Relaxed structures: P4/nmm LaCuOSe(100) on P63/mmc WSe2(0001)

3 cells of LaCuOSe(100) on 11 of WSe2(0001), with [001] along [5-4-10]; the film is strained by +1.6% and −3.8% in the plane and +0.9% along its normal. The learned potential PET-MAD placed the film on the substrate, for up to three pairs of terminations. DFT then relaxed up to 6 Å on each side of the interface, with the rest of the substrate held and the rest of the film rigid, and the same atoms of each slab alone.

The interface (27 Cu, 27 La, 27 O, 115 Se and 44 W atoms), relaxed in r2SCAN+rVV10:
240
Lattice="-1.6497 8.5719 0 -11.5476 -2.8573 0 0 0 56" pbc="T T F"
Se -9.892 -1.912 6.7
Se -11.541 0.946 6.7
Se -8.242 0.946 6.7
Se -4.943 0.946 6.7
Se -1.643 0.946 6.7
Se -9.892 3.803 6.7
Se -6.592 3.803 6.7
Se -3.293 3.803 6.7
Se -8.242 6.66 6.7
Se -4.943 6.66 6.7
Se -1.643 6.66 6.7
W -11.544 -0.959 8.363
W -8.245 -0.959 8.363
W -4.945 -0.959 8.363
W -9.894 1.898 8.363
W -6.595 1.898 8.363
W -3.296 1.898 8.363
W -11.544 4.755 8.363
W -8.245 4.755 8.363
W -4.945 4.755 8.363
W -1.646 4.755 8.363
W -3.296 7.613 8.363
Se -9.894 -1.912 10.024
Se -11.544 0.945 10.024
Se -8.245 0.945 10.024
Se -4.945 0.945 10.024
Se -1.646 0.945 10.024
Se -9.894 3.803 10.024
Se -6.595 3.802 10.024
Se -3.296 3.802 10.024
Se -8.245 6.66 10.024
Se -4.945 6.66 10.024
Se -1.646 6.66 10.024
Se -11.548 -0.952 13.34
Se -8.248 -0.952 13.34
Se -4.949 -0.952 13.34
Se -9.898 1.905 13.34
Se -6.599 1.905 13.34
Se -3.299 1.905 13.34
Se -11.548 4.762 13.34
Se -8.248 4.762 13.34
Se -4.949 4.762 13.34
Se -1.65 4.762 13.34
Se -3.299 7.619 13.34
W -9.898 -1.905 15.006
W -11.548 0.952 15.006
W -8.248 0.952 15.006
W -4.949 0.952 15.006
W -1.65 0.952 15.006
W -9.898 3.81 15.006
W -6.599 3.81 15.006
W -3.299 3.81 15.006
W -8.248 6.667 15.006
W -4.949 6.667 15.006
W -1.65 6.667 15.006
Se -11.548 -0.952 16.672
Se -8.248 -0.952 16.672
Se -4.949 -0.952 16.672
Se -9.898 1.905 16.672
Se -6.599 1.905 16.672
Se -3.299 1.905 16.672
Se -11.548 4.762 16.672
Se -8.248 4.762 16.672
Se -4.949 4.762 16.672
Se -1.65 4.762 16.672
Se -3.299 7.619 16.672
Se -9.898 -1.905 19.881
Se -11.548 0.952 19.881
Se -8.248 0.952 19.881
Se -4.949 0.952 19.881
Se -1.65 0.952 19.881
Se -9.898 3.81 19.881
Se -6.599 3.81 19.881
Se -3.299 3.81 19.881
Se -8.248 6.667 19.881
Se -4.949 6.667 19.881
Se -1.65 6.667 19.881
W -11.548 -0.952 21.548
W -8.248 -0.952 21.548
W -4.949 -0.952 21.548
W -9.898 1.905 21.548
W -6.599 1.905 21.548
W -3.299 1.905 21.548
W -11.548 4.762 21.548
W -8.248 4.762 21.548
W -4.949 4.762 21.548
W -1.65 4.762 21.548
W -3.299 7.619 21.548
Se -9.898 -1.905 23.214
Se -11.548 0.952 23.214
Se -8.248 0.952 23.214
Se -4.949 0.952 23.214
Se -1.65 0.952 23.214
Se -9.898 3.81 23.214
Se -6.599 3.81 23.214
Se -3.299 3.81 23.214
Se -8.248 6.667 23.214
Se -4.949 6.667 23.214
Se -1.65 6.667 23.214
Se -11.573 -0.938 26.5
Se -8.289 -0.935 26.494
Se -4.982 -0.94 26.465
Se -9.932 1.922 26.5
Se -6.635 1.92 26.477
Se -3.324 1.912 26.47
Se -11.57 4.77 26.512
Se -8.291 4.762 26.488
Se -4.986 4.764 26.459
Se -1.673 4.773 26.481
Se -3.31 7.633 26.481
W -4.979 0.972 28.134
W -6.629 3.82 28.149
W -3.338 3.817 28.133
W -8.276 6.673 28.134
W -4.975 6.67 28.115
W -9.933 -1.893 28.169
W -11.581 0.967 28.166
W -8.274 0.98 28.16
W -1.685 0.966 28.152
W -9.924 3.812 28.181
W -1.681 6.665 28.161
Se -11.592 -0.938 29.835
Se -8.263 -0.932 29.805
Se -4.964 -0.945 29.781
Se -9.928 1.905 29.846
Se -6.613 1.92 29.826
Se -3.339 1.92 29.818
Se -11.581 4.768 29.843
Se -8.267 4.783 29.828
Se -4.98 4.783 29.792
Se -1.706 4.758 29.813
Se -3.34 7.624 29.812
O -9.524 -1.067 32.871
O -5.685 -0.079 32.881
O -1.825 0.869 32.863
Se -12.04 1.756 32.91
Se -8.22 2.703 32.876
Se -4.346 3.601 32.918
La -11.203 -2.553 32.98
La -7.344 -1.6 32.992
La -3.503 -0.619 32.975
Cu -10.391 3.304 33.5
Cu -6.538 4.223 33.472
Cu -2.698 5.172 33.481
La -9.861 0.378 34.806
La -6.013 1.34 34.81
La -2.158 2.289 34.816
O -11.495 -1.296 34.875
O -7.649 -0.343 34.874
O -3.796 0.61 34.876
Se -6.788 5.999 35.045
Se -2.949 6.951 35.045
Cu -12.294 2.937 35.091
Cu -8.433 3.896 35.076
Cu -4.593 4.838 35.078
Se -10.641 5.059 35.07
La -11.23 -2.426 37.002
La -7.381 -1.472 37.001
O -9.592 -0.722 36.952
La -3.533 -0.521 37
O -5.743 0.228 36.95
O -1.894 1.178 36.953
Se -12.088 1.546 37.039
Se -8.238 2.502 37.031
Cu -10.519 3.468 36.998
Se -4.389 3.454 37.039
Cu -6.669 4.423 36.996
Cu -2.819 5.376 36.992
O -11.497 -1.244 39.026
O -7.648 -0.291 39.026
La -9.856 0.452 39.026
O -3.798 0.661 39.026
La -6.007 1.404 39.026
La -2.158 2.356 39.026
Cu -12.253 3.057 39.026
Cu -8.404 4.01 39.026
Se -10.661 4.974 39.026
Cu -4.555 4.962 39.026
Se -6.812 5.927 39.026
Se -2.963 6.879 39.026
La -11.224 -2.44 41.066
La -7.375 -1.488 41.066
O -9.584 -0.745 41.066
La -3.526 -0.536 41.066
O -5.735 0.207 41.066
O -1.886 1.16 41.066
Se -12.069 1.607 41.065
Se -8.22 2.56 41.065
Cu -10.476 3.525 41.067
Se -4.371 3.512 41.065
Cu -6.627 4.478 41.067
Cu -2.778 5.43 41.067
O -11.497 -1.244 43.106
O -7.648 -0.291 43.106
La -9.856 0.452 43.106
O -3.798 0.661 43.106
La -6.007 1.404 43.106
La -2.158 2.356 43.106
Cu -12.253 3.057 43.106
Cu -8.404 4.01 43.106
Se -10.661 4.974 43.106
Cu -4.555 4.962 43.106
Se -6.812 5.927 43.106
Se -2.963 6.879 43.106
La -11.226 -2.418 45.109
La -7.377 -1.466 45.109
La -3.527 -0.513 45.109
Se -12.068 1.52 45.111
Se -8.219 2.472 45.111
Cu -10.483 3.431 45.085
Se -4.369 3.425 45.111
Cu -6.634 4.384 45.085
Cu -2.784 5.336 45.085
O -9.588 -0.724 45.187
O -5.738 0.228 45.187
O -1.889 1.181 45.187
Se -10.627 4.973 47.032
Se -6.777 5.926 47.032
Se -2.928 6.878 47.032
Cu -12.237 2.902 47.09
Cu -8.387 3.854 47.09
Cu -4.538 4.806 47.09
O -11.488 -1.293 47.254
O -7.639 -0.341 47.254
La -9.85 0.364 47.344
O -3.79 0.611 47.254
La -6.001 1.317 47.344
La -2.152 2.269 47.344
Cu -10.327 3.281 48.703
Cu -6.478 4.234 48.703
Cu -2.629 5.186 48.703
La -11.164 -2.633 49.063
La -7.314 -1.68 49.063
La -3.465 -0.728 49.063
O -9.49 -1.14 49.25
O -5.641 -0.187 49.25
O -1.792 0.765 49.25
Se -11.995 1.744 49.311
Se -8.146 2.696 49.311
Se -4.297 3.648 49.311

The strained slab of P4/nmm LaCuOSe(100) alone (27 Cu, 27 La, 27 O and 27 Se atoms), relaxed in r2SCAN+rVV10:
108
Lattice="-1.6497 8.5719 0 -11.5476 -2.8573 0 0 0 30.24" pbc="T T F"
O -9.495 -1.202 6.89
O -5.646 -0.249 6.89
O -1.797 0.703 6.89
Se -12.053 1.814 6.874
Se -8.203 2.766 6.874
Se -4.354 3.719 6.874
La -11.174 -2.689 7.113
La -7.325 -1.737 7.113
La -3.476 -0.784 7.113
Cu -10.376 3.284 7.567
Cu -6.527 4.237 7.567
Cu -2.678 5.189 7.568
La -9.865 0.34 8.806
La -6.015 1.292 8.806
La -2.166 2.244 8.807
O -11.5 -1.319 8.898
O -7.651 -0.366 8.898
O -3.802 0.586 8.898
Cu -12.271 2.852 9.126
Cu -8.422 3.803 9.125
Cu -4.574 4.755 9.126
Se -10.624 5.018 9.186
Se -6.775 5.971 9.186
Se -2.925 6.923 9.186
O -9.602 -0.72 10.982
O -5.753 0.232 10.982
O -1.904 1.185 10.982
La -11.239 -2.423 11.068
La -7.39 -1.471 11.068
La -3.54 -0.518 11.068
Se -12.095 1.512 11.094
Se -8.246 2.464 11.094
Cu -10.53 3.42 11.091
Se -4.397 3.416 11.094
Cu -6.68 4.373 11.09
Cu -2.831 5.325 11.09
O -11.509 -1.249 13.084
O -7.659 -0.296 13.084
La -9.868 0.447 13.084
O -3.81 0.656 13.084
La -6.019 1.399 13.084
La -2.17 2.352 13.084
Cu -12.265 3.052 13.084
Cu -8.416 4.005 13.084
Se -10.673 4.969 13.085
Cu -4.566 4.957 13.084
Se -6.824 5.922 13.085
Se -2.975 6.874 13.085
La -11.236 -2.445 15.125
La -7.387 -1.493 15.125
O -9.596 -0.75 15.125
La -3.537 -0.54 15.125
O -5.746 0.202 15.125
O -1.897 1.155 15.125
Se -12.081 1.602 15.123
Se -8.232 2.555 15.123
Cu -10.488 3.52 15.126
Se -4.382 3.507 15.123
Cu -6.639 4.473 15.126
Cu -2.789 5.425 15.126
O -11.509 -1.249 17.165
O -7.659 -0.296 17.165
La -9.868 0.447 17.164
O -3.81 0.656 17.165
La -6.019 1.399 17.164
La -2.17 2.352 17.164
Cu -12.265 3.052 17.165
Cu -8.416 4.005 17.165
Se -10.673 4.969 17.165
Cu -4.566 4.957 17.165
Se -6.824 5.922 17.165
Se -2.975 6.874 17.165
Cu -10.495 3.426 19.143
Cu -6.645 4.379 19.143
Cu -2.796 5.331 19.143
La -11.238 -2.423 19.168
La -7.388 -1.47 19.168
O -9.599 -0.729 19.245
La -3.539 -0.518 19.168
O -5.75 0.223 19.245
O -1.901 1.176 19.245
Se -12.08 1.515 19.169
Se -8.23 2.467 19.169
Se -4.381 3.42 19.169
Cu -12.248 2.897 21.148
Cu -8.399 3.849 21.148
Cu -4.55 4.801 21.148
Se -10.638 4.968 21.09
Se -6.789 5.921 21.09
Se -2.94 6.873 21.09
O -11.5 -1.298 21.312
O -7.651 -0.346 21.312
O -3.801 0.607 21.312
La -9.862 0.359 21.402
La -6.013 1.312 21.402
La -2.164 2.264 21.402
Cu -10.339 3.276 22.761
Cu -6.49 4.228 22.761
Cu -2.641 5.181 22.761
La -11.175 -2.638 23.121
La -7.326 -1.685 23.121
La -3.477 -0.733 23.121
O -9.502 -1.145 23.309
O -5.653 -0.192 23.309
O -1.803 0.76 23.309
Se -12.007 1.739 23.37
Se -8.158 2.691 23.37
Se -4.308 3.643 23.37
